Relaxed structures: amorphous SiO2/HfO2 with an oxide layer of 50% C and 50% Ga

Each slab has the added oxide between SiO2 below and HfO2 above. Learned potentials melted, quenched and relaxed it. DFT then relaxed only its middle, for up to 12 steps.

A slab (C4Ga4Hf24O110Si24), relaxed in r2SCAN:
166
Lattice="10.5 0 0 0 10.5 0 0 0 30" pbc="T T F"
O 8.393 4.509 5.325
O 8.244 7.063 5.314
O 7.973 9.884 5.399
O 0.347 5.81 5.536
O 7.394 2.097 5.667
O 5.726 4.216 5.8
O 3.001 4.612 5.829
Si 9.213 5.822 5.851
O 9.852 1.128 6.003
Si 7.237 3.66 6.103
Si 8.248 0.815 6.175
O 0.649 3.451 6.246
Si 8.273 8.459 6.156
Si 1.443 4.853 6.339
O 4.195 2.248 6.436
Si 4.308 3.884 6.523
O 9.821 8.393 6.593
Si 0.405 1.994 6.883
O 1.873 1.411 7.134
O 1.326 9.439 7.403
Si 3.43 1.327 7.523
O 9.158 5.789 7.478
O 7.431 8.527 7.571
O 3.8 10.243 7.628
O 7.784 0.582 7.729
O 7.485 3.846 7.716
O 1.698 5.361 7.87
Si 0.031 8.687 7.995
O 4.382 4.26 8.127
O 3.086 7.684 8.19
O 10.147 2.132 8.278
Si 2.68 9.255 8.251
Si 8.338 4.94 8.574
Si 7.905 9.722 8.61
Si 1.965 6.646 8.809
O 0.535 7.417 8.866
O 9.495 9.501 8.94
O 3.798 1.893 8.995
Si 4.608 3.261 9.418
O 9.496 4.323 9.508
O 7.233 5.637 9.55
Si 9.853 2.762 9.705
O 2.324 9.743 9.822
O 7.061 9.541 9.939
O 6.077 2.822 9.964
O 2.224 6.024 10.257
O 8.574 2.021 10.354
O 0.648 2.629 10.611
O 4.06 4.154 10.635
Si 7.277 2.704 11.055
Si 7.272 5.704 11.197
Si 6.998 8.564 11.232
Si 2.981 5.111 11.343
O 7.944 7.215 11.333
O 5.447 8.069 11.302
Si 2.163 10.243 11.381
O 2.635 1.323 11.589
O 7.748 4.184 11.597
Si 1.58 2.535 11.911
O 0.617 10.277 12.008
O 2.108 4.039 12.189
O 6.895 1.693 12.252
O 6.047 5.814 12.266
O 3.574 6.226 12.344
O 2.973 9.243 12.333
O 7.424 9.507 12.444
Si 4.977 7.028 12.479
Si 7.482 0.456 13.132
O 0.738 2.1 13.232
Si 0.153 0.573 13.367
O 9.05 0.701 13.482
O 4.904 7.839 13.871
Ga 3.297 8.771 14.018
O 6.611 0.378 14.456
O 8.743 3.793 14.574
O 0.754 10.44 14.741
O 1.254 4.983 14.784
O 9.187 8.282 14.808
O 3.545 10.448 15.07
C 9.168 2.971 15.269
O 2.5 7.79 15.34
Ga 5.337 10.389 15.55
C 0.742 5.6 15.609
C 9.441 8.733 15.834
Ga 1.97 0.434 15.994
O 9.627 2.184 15.997
O 6.691 6.069 16.092
C 5.578 6.043 16.376
O 0.21 6.185 16.476
O 5.055 8.832 16.633
O 4.448 5.998 16.692
O 9.633 9.16 16.91
O 6.108 0.631 17.052
O 1.822 1.874 17.106
Hf 3.204 7.992 17.114
O 7.236 3.235 17.202
O 1.931 9.584 17.42
Ga 8.353 4.147 18.192
Hf 6.156 2.095 18.443
O 10.15 4.111 18.447
Hf 5.811 9.531 18.445
Hf 1.006 2.466 18.732
O 2.033 7.158 18.693
O 10.318 0.684 18.789
O 4.497 0.497 18.917
O 4.931 3.615 18.865
O 4.385 8.097 18.905
Hf 0.613 9.23 18.917
O 10.023 7.464 19.085
O 2.045 4.306 19.23
O 7.701 5.579 19.236
O 7.202 8.375 19.244
O 7.12 0.511 19.412
Hf 0.68 5.755 19.475
O 7.798 2.899 19.781
O 2.371 1.985 20.098
Hf 8.9 0.969 20.236
Hf 8.379 7.304 20.21
Hf 3.691 3.809 20.328
O 2.01 9.408 20.32
Hf 3.366 7.534 20.534
Hf 3.539 0.41 20.578
O 9.596 9.541 20.624
O 4.382 5.752 20.853
O 4.785 2.134 20.997
O 10.285 2.14 21.005
Hf 7.638 4.488 20.986
O 9.528 5.421 20.964
O 1.465 6.393 21.198
O 4.584 9.185 21.226
O 7.001 6.345 21.901
O 9.111 7.603 22.214
O 8.564 3.458 22.412
O 3.506 3.93 22.519
O 6.136 0.548 22.628
O 6.034 3.995 22.638
O 3.573 7.4 22.643
Hf 9.931 9.46 22.593
O 3.523 0.55 22.679
O 8.844 0.653 22.657
Hf 0.082 6.019 22.845
O 0.751 4.023 22.862
Hf 5.013 2.277 23.015
Hf 5.119 5.81 23.045
Hf 10.181 2.221 23.122
O 0.823 0.364 23.186
O 0.845 7.968 23.392
Hf 4.92 9.489 23.358
Hf 7.694 7.231 23.716
O 5.719 7.758 23.846
Hf 7.605 3.923 24.04
O 8.998 5.656 24.052
Hf 7.473 0.61 24.193
Hf 2.299 4.026 24.164
O 8.433 9.131 24.155
Hf 2.399 0.746 24.326
Hf 2.539 7.372 24.301
O 6.367 2.362 24.523
O 6.568 5.597 24.542
O 3.646 2.347 24.555
O 3.724 5.638 24.564
O 1.27 5.781 24.606
O 8.842 2.28 24.674
O 1.168 2.356 24.727
O 3.1 9.327 24.75
O 5.857 10.167 24.933

A slab (C4Ga4Hf24O110Si24), relaxed in r2SCAN:
166
Lattice="10.5 0 0 0 10.5 0 0 0 29" pbc="T T F"
O 4.413 2.258 5.019
O 3.94 5.146 5.069
O 2.058 3.404 5.208
O 4.41 7.723 5.323
O 5.436 10.142 5.41
O 2.868 0.084 5.48
O 1.858 6.798 5.479
O 9.622 7.086 5.527
Si 3.628 3.621 5.553
O 0.536 1.276 5.717
O 7.02 7.79 5.685
Si 4.308 0.776 5.768
Si 3.434 6.524 5.805
O 0.703 9.109 5.898
O 10.113 3.799 6.049
Si 5.616 8.594 5.974
Si 0.883 2.815 6.137
O 7.891 5.193 6.158
Si 0.564 7.515 6.155
Si 1.424 10.497 6.216
Si 8.194 6.815 6.279
Si 8.693 3.921 6.822
O 8.135 2.381 6.87
O 3.928 3.719 7.142
O 4.317 1.161 7.359
O 3.536 6.479 7.415
O 5.439 8.671 7.591
O 1.507 2.741 7.653
O 1.609 0.13 7.838
O 0.491 7.145 7.751
O 6.822 0.281 7.888
O 8.406 7.182 7.859
Si 4.563 2.6 8.096
Si 7.302 1.797 8.154
O 6.127 2.892 8.194
O 8.848 4.271 8.383
Si 1.221 1.483 8.64
Si 6.03 9.64 8.741
O 10.13 1.402 8.768
Si 9.74 7.282 8.798
Si 3.738 6.406 8.969
O 5.314 6.29 9.45
O 3.998 2.65 9.595
O 2.933 7.694 9.555
O 7.872 1.699 9.679
O 3.034 5.13 9.674
O 9.844 8.656 9.654
O 5.219 0.193 9.791
Si 8.933 4.633 9.936
O 9.744 6.056 9.911
O 6.527 8.649 9.918
O 1.76 1.592 10.147
Si 9.41 1.69 10.179
O 9.691 3.298 10.539
O 7.435 4.941 10.582
Si 3.065 2.232 10.844
Si 6.061 5.782 10.826
O 9.845 0.393 11.124
Si 2.658 7.898 11.144
Si 10.225 9.245 11.142
Si 3.26 5.019 11.282
Si 5.345 0.707 11.356
Si 5.748 8.522 11.379
O 1.351 8.85 11.382
O 4.878 4.963 11.613
O 4.118 8.478 11.602
O 3.798 1.102 11.74
O 2.692 3.562 11.718
O 6.169 2.035 11.771
O 6.358 7.077 11.811
O 2.562 6.393 11.865
O 6.037 9.935 12.16
O 9.349 8.557 12.29
O 8.749 2.849 12.752
O 10.438 4.286 13.118
Ga 6.998 2.493 13.255
C 9.672 3.335 13.481
O 7.934 5.741 13.815
Ga 8.888 7.582 13.751
O 1.426 0.592 14.2
C 7.059 5.29 14.597
O 10.319 6.881 14.589
O 7.117 1.372 14.657
O 9.829 2.925 14.713
O 6.918 3.942 14.653
O 7.63 8.422 14.726
O 4.117 2.526 15.116
Hf 0.177 5.087 15.11
C 1.775 10.442 15.087
Ga 7.477 10.138 15.228
O 6.301 5.963 15.359
O 1.938 5.034 15.894
C 4.222 3.218 16.032
O 2.127 9.759 15.967
O 8.898 0.469 16.141
Hf 8.198 2.56 16.139
O 9.2 4.681 16.44
O 6.111 9.592 16.373
Hf 6.007 7.585 16.723
O 4.346 3.931 16.948
O 6.789 1.949 17.406
O 4.299 6.8 17.515
O 4.059 0.661 17.68
Hf 2.572 5.478 17.739
O 7.633 7.061 17.719
O 0.921 1.313 17.776
O 9.209 2.389 17.817
Hf 9.599 0.291 18.043
O 0.715 6.342 17.952
Hf 5.891 0.296 18.174
Hf 9.037 5.418 18.338
Hf 2.377 0.08 18.418
O 0.423 9.335 18.438
O 2.078 3.866 18.643
O 7.375 4.414 18.655
O 5.622 8.773 18.715
O 7.942 9.825 18.685
O 2.776 8.798 19.251
Hf 0.75 2.661 19.397
Hf 7.815 2.675 19.412
Hf 0.958 7.693 19.427
Ga 4.274 7.592 19.523
Hf 7.474 8.036 19.524
O 9.75 4.072 19.622
O 2.646 6.431 19.78
O 9.385 6.978 19.774
O 2.271 1.258 19.948
O 6.28 1.319 19.872
O 9.524 1.288 19.91
O 5.972 6.736 19.986
O 0.777 2.572 21.553
O 4.278 2.57 21.55
O 7.779 2.57 21.551
O 0.777 7.823 21.56
O 4.277 7.821 21.555
O 7.782 7.82 21.558
O 0.78 0.045 21.75
O 4.28 0.044 21.747
O 7.784 0.043 21.75
O 0.78 5.297 21.753
O 4.278 5.296 21.751
O 7.781 5.295 21.75
Hf 2.53 1.16 22.035
Hf 6.032 1.158 22.035
Hf 9.531 1.16 22.037
Hf 2.529 6.411 22.043
Hf 6.031 6.409 22.041
Hf 9.53 6.411 22.044
Hf 0.779 3.823 23.139
Hf 4.279 3.821 23.136
Hf 7.78 3.821 23.137
Hf 0.78 9.076 23.143
Hf 4.28 9.074 23.139
Hf 7.782 9.073 23.141
O 2.532 2.529 23.506
O 6.03 2.529 23.504
O 9.527 2.527 23.509
O 2.535 7.78 23.515
O 6.027 7.781 23.51
O 9.528 7.778 23.519
O 2.528 4.969 23.566
O 6.03 4.969 23.564
O 9.53 4.968 23.566
O 2.529 10.222 23.563
O 6.032 10.221 23.562
O 9.532 10.22 23.566

A slab (C4Ga4Hf24O110Si24), relaxed in r2SCAN:
166
Lattice="10.5 0 0 0 10.5 0 0 0 30" pbc="T T F"
O 3.448 8.718 5.469
O 0.634 7.739 5.624
O 6.03 9.548 5.599
O 8.596 8.468 5.958
O 4.009 0.845 6.066
O 7.993 0.663 6.231
Si 2.166 7.961 6.195
Si 4.506 9.771 6.181
O 9.42 3.087 6.349
O 9.349 5.873 6.441
O 2.666 6.396 6.421
Si 7.485 9.611 6.372
O 3.148 3.468 6.533
Si 9.773 7.464 6.514
O 10.472 0.589 6.615
Si 9.185 1.55 6.909
Si 3.411 1.947 7.128
Si 2.521 4.906 7.129
Si 9.834 4.478 7.154
O 0.948 4.583 7.303
O 1.863 9.152 7.31
Si 1.078 0.036 7.671
O 2.069 1.305 7.786
O 4.611 9.432 7.778
O 7.209 9.273 7.935
O 10.144 7.732 8.09
O 4.399 2.02 8.426
O 8.902 1.745 8.509
O 3.348 5.159 8.487
O 9.188 4.302 8.643
Si 5.838 8.989 8.733
O 0.243 10.16 9.011
O 5.655 7.423 9.121
Si 10.387 8.631 9.391
Si 8.887 2.992 9.541
O 8.932 8.707 10.025
Si 4.08 2.032 10.056
Si 3.253 4.974 10.105
O 5.605 9.817 10.071
O 1.022 7.991 10.343
O 3.313 3.407 10.421
Si 5.819 6.671 10.554
O 5.569 1.905 10.678
O 4.648 5.604 10.688
O 3.165 0.894 10.804
O 1.935 5.617 10.785
O 7.749 0.371 10.852
O 8.66 3.053 11.032
Si 6.179 0.464 11.087
O 7.229 6.3 11.177
Si 8.634 9.622 11.323
Si 0.96 6.773 11.433
O 9.881 6.424 11.577
O 5.204 7.822 11.843
O 9.963 10.343 11.813
Si 8.434 6.846 12.254
O 8.085 8.455 12.287
Si 2.773 0.588 12.379
O 2.751 9.453 12.609
O 5.905 10.493 12.562
O 1.334 1.199 12.807
O 1.59 7.191 12.872
C 4.704 7.408 12.851
Si 0.048 0.314 13.234
O 3.831 1.178 13.421
O 8.372 6.336 13.746
O 4.209 6.877 13.721
Si 1.886 8.577 13.69
O 0.517 9.39 13.889
Si 5.159 0.357 13.97
O 9.536 0.93 14.312
O 3.594 4.179 14.255
O 4.789 9.375 14.523
O 6.002 1.422 14.793
O 8.49 9.082 14.877
O 7.943 3.525 15.301
C 3.998 3.828 15.273
O 5.844 5.558 15.298
Ga 8.543 7.322 15.304
O 2.313 8.401 15.281
Si 9.046 10.41 15.551
C 8.956 3.5 15.846
C 5.948 6.537 16
Ga 4.216 8.902 16.248
O 4.349 3.402 16.301
O 7.034 7.15 16.338
O 9.989 3.481 16.401
O 10.038 7.124 16.368
Ga 0.758 8.513 16.435
O 10.384 10.165 16.507
O 8.044 0.601 16.569
Ga 6.328 1.167 16.556
O 4.833 7.127 16.554
O 4.91 0.009 16.848
O 3.498 8.76 18.109
O 6.114 1.948 18.23
O 0.938 8.402 18.241
O 8.707 5.202 18.389
O 0.747 1.822 18.5
O 8.778 1.905 18.542
O 0.711 5.242 18.514
O 3.469 5.269 18.456
O 5.939 5.257 18.478
O 8.895 8.787 18.518
O 3.595 1.767 18.597
Hf 9.829 0.17 18.687
Hf 9.865 6.907 18.687
O 5.948 8.752 18.692
Hf 4.598 3.583 18.821
Hf 4.721 6.967 18.788
Hf 9.939 3.565 18.874
Hf 4.628 10.47 18.868
Hf 2.004 8.702 19.94
Hf 2.077 1.761 19.977
Hf 7.326 1.842 19.992
Hf 2.069 5.297 19.973
Hf 7.31 5.27 19.964
Hf 7.426 8.757 19.998
O 8.401 0.085 20.179
O 8.444 6.972 20.18
O 3.21 7.094 20.171
O 3.116 10.386 20.201
O 3.168 3.549 20.259
O 8.457 3.571 20.33
O 0.597 10.412 20.3
O 5.898 0.2 20.426
O 5.884 3.47 20.402
O 0.627 7.052 20.404
O 0.68 3.522 20.469
O 5.919 6.934 20.459
O 1.792 1.778 22.103
O 7.042 1.768 22.104
O 1.794 5.266 22.097
O 7.043 5.27 22.101
O 1.794 8.769 22.102
O 7.045 8.764 22.103
O 4.517 1.767 22.296
O 9.765 1.772 22.294
O 4.519 5.267 22.294
O 9.768 5.27 22.29
O 4.518 8.766 22.294
O 9.77 8.773 22.296
Hf 0.382 0.023 22.586
Hf 5.633 0.017 22.587
Hf 0.385 3.521 22.584
Hf 5.633 3.519 22.586
Hf 0.385 7.019 22.581
Hf 5.636 7.017 22.587
Hf 3.048 1.769 23.685
Hf 8.299 1.769 23.687
Hf 3.049 5.266 23.682
Hf 8.302 5.268 23.684
Hf 3.05 8.766 23.684
Hf 8.3 8.767 23.685
O 1.756 0.024 24.056
O 4.196 0.015 24.109
O 7.005 0.018 24.056
O 9.446 0.02 24.112
O 1.757 3.525 24.059
O 4.199 3.517 24.11
O 7.008 3.521 24.056
O 9.449 3.519 24.109
O 1.758 7.018 24.053
O 4.198 7.016 24.11
O 7.008 7.019 24.06
O 9.45 7.018 24.106

A slab (C4Ga4Hf24O110Si24), relaxed in r2SCAN:
166
Lattice="10.5 0 0 0 10.5 0 0 0 30" pbc="T T F"
O 0.962 0.732 5.546
O 6.463 9.793 5.493
O 8.982 10.395 5.553
O 8.366 7.775 5.73
O 3.79 0.089 5.774
O 9.45 2.54 5.794
O 7.145 3.904 5.873
O 9.337 5.275 6.103
Si 7.912 9.303 6.072
Si 9.97 1.032 6.154
O 4.889 5.607 6.177
O 4.597 8.189 6.221
Si 5.062 9.721 6.331
Si 2.286 0.317 6.41
O 4.737 3.018 6.417
Si 8.681 3.822 6.441
Si 5.747 4.28 6.608
Si 9.066 6.73 6.785
Si 4.341 6.861 7.082
O 0.046 7.358 7.115
O 1.889 9.407 7.122
O 2.49 1.681 7.284
O 2.732 6.909 7.427
Si 3.699 2.698 7.606
Si 1.471 7.931 7.679
O 7.829 9.237 7.705
O 9.979 0.842 7.77
O 5.452 10.163 7.87
O 8.011 6.479 8.045
O 8.748 3.639 8.061
O 3.157 4.156 8.147
O 6.177 4.528 8.159
O 5.326 6.929 8.391
O 4.516 2.015 8.825
O 0.675 4.201 8.785
Si 6.609 5.971 8.766
Si 6.807 9.943 8.76
O 7.723 0.718 9.23
Si 9.357 0.779 9.267
Si 9.738 3.693 9.336
O 1.281 8.14 9.25
Si 2.144 4.186 9.4
O 9.76 2.194 9.983
O 9.957 9.975 10.048
O 6.342 9.232 10.126
O 2.434 2.803 10.213
Si 4.011 2.39 10.326
O 2.378 5.419 10.405
O 6.807 6.053 10.351
O 9.36 4.796 10.452
Si 0.395 8.703 10.463
O 4.842 3.72 10.79
O 10.031 7.42 10.981
O 4.13 1.284 11.487
Si 9.77 5.919 11.56
O 1.463 9.198 11.566
Si 5.768 9.179 11.647
O 4.159 8.979 11.667
Si 6.899 6.355 11.939
Si 2.226 5.539 12.022
O 0.617 5.369 12.338
O 6.5 7.883 12.299
Si 4.861 4.125 12.364
O 2.685 6.998 12.434
Si 2.743 8.605 12.383
O 6.11 0.054 12.483
O 8.415 6.048 12.457
O 5.839 5.366 12.676
O 1.295 1.862 12.787
O 3.291 4.506 12.754
Si 5.028 1.234 12.867
C 0.232 1.485 13.061
O 5.47 2.804 13.109
O 9.664 1.12 13.344
O 2.597 9.095 13.884
O 4.335 0.903 14.266
O 8.81 4.068 14.93
Ga 3.012 10.44 14.928
O 10.233 7.998 15.364
O 1.546 0.97 15.596
O 1.507 4.149 15.668
C 9.051 3.389 15.82
C 2.511 3.646 15.91
O 3.53 3.127 16.165
O 6.436 2.824 16.425
C 10.129 7.883 16.556
O 9.339 2.684 16.718
O 3.067 9.601 16.664
Ga 5.403 4.178 16.902
O 4.585 5.734 16.929
O 5.781 10.098 17.074
Hf 1.32 10.477 17.173
Ga 6.28 1.285 17.322
O 9.96 6.811 17.265
O 10.248 9.049 17.371
Hf 4.343 9.646 18.332
O 10.429 0.949 18.59
O 5.373 7.865 18.626
O 2.531 0.546 18.697
O 7.774 1.016 18.666
O 5.014 1.361 18.798
O 5.381 4.141 18.79
O 0.021 4.365 18.801
O 8.037 4.417 18.785
Hf 4.138 6.205 18.839
O 2.837 7.851 18.752
O 8.205 7.962 18.943
O 2.891 4.328 18.951
Hf 9.268 6.064 19.029
Hf 9.357 2.726 19.118
Hf 9.104 9.786 19.063
Ga 4.138 2.886 19.553
O 0.34 6.392 20.212
O 0.262 9.467 20.152
O 5.531 9.738 20.249
Hf 1.447 4.45 20.292
Hf 6.609 7.942 20.257
Hf 1.446 0.829 20.356
Hf 6.505 0.998 20.416
Hf 6.709 4.43 20.368
O 5.55 6.144 20.393
Hf 1.715 7.939 20.393
O 0.298 2.604 20.528
O 8.095 2.65 20.745
O 2.778 2.524 20.783
O 8.078 6.123 20.78
O 2.812 6.157 20.809
O 8.037 9.823 20.782
O 5.539 2.748 20.876
O 2.719 9.69 20.897
O 1.644 0.917 22.476
O 6.897 0.923 22.461
O 1.645 4.406 22.482
O 6.897 4.419 22.462
O 1.647 7.905 22.475
O 6.9 7.917 22.459
O 4.168 0.919 22.659
O 9.422 0.919 22.671
O 4.17 4.417 22.665
O 9.423 4.417 22.674
O 4.171 7.915 22.655
O 9.426 7.919 22.666
Hf 8.308 6.169 22.949
Hf 3.05 2.667 22.961
Hf 8.307 2.669 22.953
Hf 3.053 6.165 22.96
Hf 3.054 9.665 22.953
Hf 8.309 9.669 22.95
Hf 5.638 0.919 24.044
Hf 5.642 4.419 24.047
Hf 5.641 7.918 24.041
Hf 0.39 0.915 24.062
Hf 0.388 4.414 24.066
Hf 0.39 7.914 24.06
O 1.681 2.659 24.439
O 6.929 2.672 24.419
O 1.68 6.163 24.434
O 6.929 6.173 24.413
O 1.681 9.66 24.423
O 6.929 9.669 24.411
O 4.489 2.668 24.481
O 9.738 2.666 24.49
O 4.49 6.172 24.481
O 9.737 6.169 24.486
O 4.49 9.669 24.474
O 9.739 9.666 24.488

A slab (C4Ga4Hf24O110Si24), relaxed in r2SCAN:
166
Lattice="10.5 0 0 0 10.5 0 0 0 30" pbc="T T F"
O 3.967 4.629 5.403
O 3.258 1.998 5.638
O 1.226 3.705 5.694
O 4.621 7.228 5.736
Si 2.859 3.557 5.998
O 6.643 5.344 6.066
Si 5.016 5.669 6.15
O 9.304 4.615 6.446
O 6.356 9.007 6.4
O 9.648 1.973 6.466
O 8.404 7.239 6.504
O 3.869 9.921 6.455
O 8.76 9.915 6.627
Si 10.417 3.417 6.676
Si 4.815 8.59 6.67
Si 8.084 5.656 6.83
Si 3.644 0.997 6.885
Si 7.81 8.662 7.032
Si 8.967 0.831 7.415
O 5.014 1.647 7.473
O 2.965 3.715 7.609
O 4.716 5.544 7.728
O 2.458 1.23 8.027
O 7.546 1.38 7.973
O 0.539 3.223 8.195
O 4.599 8.04 8.199
O 2.336 6.853 8.383
O 8.011 5.58 8.459
Si 6.07 1.26 8.62
Si 2.073 2.758 8.561
Si 3.93 6.607 8.625
O 9.85 0.458 8.709
O 7.625 8.585 8.665
O 5.637 10.237 8.989
O 10.43 6.488 9.183
O 0.984 8.976 9.275
Si 1.231 7.395 9.437
Si 9.064 5.755 9.688
Si 6.585 9.173 9.759
O 5.869 2.189 9.882
Si 0.262 10.303 9.883
O 2.462 3.173 10.059
O 4.072 6.129 10.166
O 9.342 4.274 10.32
O 1.419 0.698 10.638
O 5.838 8.021 10.611
O 8.46 6.644 10.903
O 1.818 7.196 10.944
O 7.259 10.091 10.906
O 9.752 10.084 11.133
Si 5.88 2.539 11.446
Si 3.119 6.397 11.457
Si 2.967 3.444 11.566
O 7.133 3.5 11.641
O 4.553 3.36 11.749
Si 8.73 3.644 11.693
O 9.387 2.197 11.946
O 2.653 4.97 12.04
Si 5.668 7.74 12.197
Si 1.822 0.775 12.253
Si 9.564 0.625 12.383
O 5.946 1.243 12.414
Si 6.837 10.401 12.442
O 2.299 2.321 12.515
Si 8.227 6.35 12.494
O 4.067 7.354 12.464
O 2.913 10.17 12.624
O 6.61 6.535 12.699
O 8.847 4.845 12.809
O 5.996 9.12 12.998
O 8.248 0.155 13.212
O 0.476 0.556 13.166
O 9.058 7.275 13.479
O 1.618 7.549 13.7
Ga 2.9 8.769 13.755
O 0.888 4.644 14.21
Hf 0.191 6.459 14.35
Ga 2.067 3.748 15.121
O 3.673 8.9 15.345
O 3.87 4.487 15.536
O 2.216 2.142 15.793
O 9.272 1.487 15.912
O 5.926 1.842 16.196
O 8.603 4.725 16.161
O 0.176 6.804 16.229
C 8.977 0.487 16.406
C 3.571 4.699 16.75
O 8.675 9.966 16.893
O 2.248 4.848 16.957
C 7.952 4.956 17.1
Hf 3.658 9.359 17.207
C 5.859 1.495 17.344
O 2.021 0.025 17.619
Ga 2.001 1.902 17.55
O 5.279 0.239 17.658
O 4.35 4.698 17.73
Hf 1.113 6.402 17.886
O 7.284 5.197 18.016
O 2.352 8.012 18.162
O 4.813 8.107 18.311
O 6.285 2.145 18.387
O 0.566 2.502 18.453
O 3.413 2.352 18.799
O 10.371 8.027 18.939
O 7.317 8.153 19.002
O 0.029 5.402 19.096
Ga 8.825 9.277 19.373
Hf 1.355 9.561 19.36
Hf 5.825 9.605 19.386
O 10.121 0.108 19.481
O 7.565 0.18 19.587
O 2.558 5.835 19.582
O 3.576 9.815 19.614
Hf 3.731 4.235 19.74
Hf 3.633 7.487 20.014
O 5.081 5.83 20.177
Hf 6.932 1.935 20.348
Hf 0.186 2.004 20.26
Hf 6.88 6.764 20.443
Hf 3.541 1.273 20.54
Hf 10.12 6.668 20.548
O 1.671 0.588 20.694
O 8.456 5.673 20.692
O 5.43 0.573 20.766
O 8.79 2.681 20.761
O 5.146 3.112 20.823
O 2.061 3.172 20.861
O 1.796 8.177 20.852
O 5.404 8.288 20.922
O 8.826 8.27 20.979
O 0.05 1.854 22.536
O 3.555 1.854 22.541
O 7.051 1.856 22.539
O 0.053 7.103 22.536
O 3.554 7.104 22.539
O 7.048 7.105 22.541
O 0.054 4.379 22.731
O 3.555 4.381 22.732
O 7.049 4.382 22.733
O 0.052 9.631 22.731
O 3.555 9.631 22.732
O 7.05 9.633 22.731
Hf 1.805 3.265 23.019
Hf 5.302 3.264 23.023
Hf 8.801 3.265 23.021
Hf 1.803 8.517 23.018
Hf 5.303 8.514 23.022
Hf 8.802 8.516 23.02
Hf 0.053 0.604 24.12
Hf 3.555 0.6 24.123
Hf 7.053 0.602 24.123
Hf 7.051 5.85 24.125
Hf 0.054 5.851 24.12
Hf 3.554 5.851 24.123
O 1.799 1.897 24.493
O 5.306 1.895 24.499
O 8.805 1.895 24.495
O 1.806 4.703 24.546
O 8.802 4.701 24.547
O 1.8 7.145 24.489
O 5.303 7.144 24.497
O 8.804 7.142 24.49
O 1.805 9.955 24.544
O 5.303 9.952 24.55
O 8.802 9.953 24.546
O 5.301 4.7 24.554
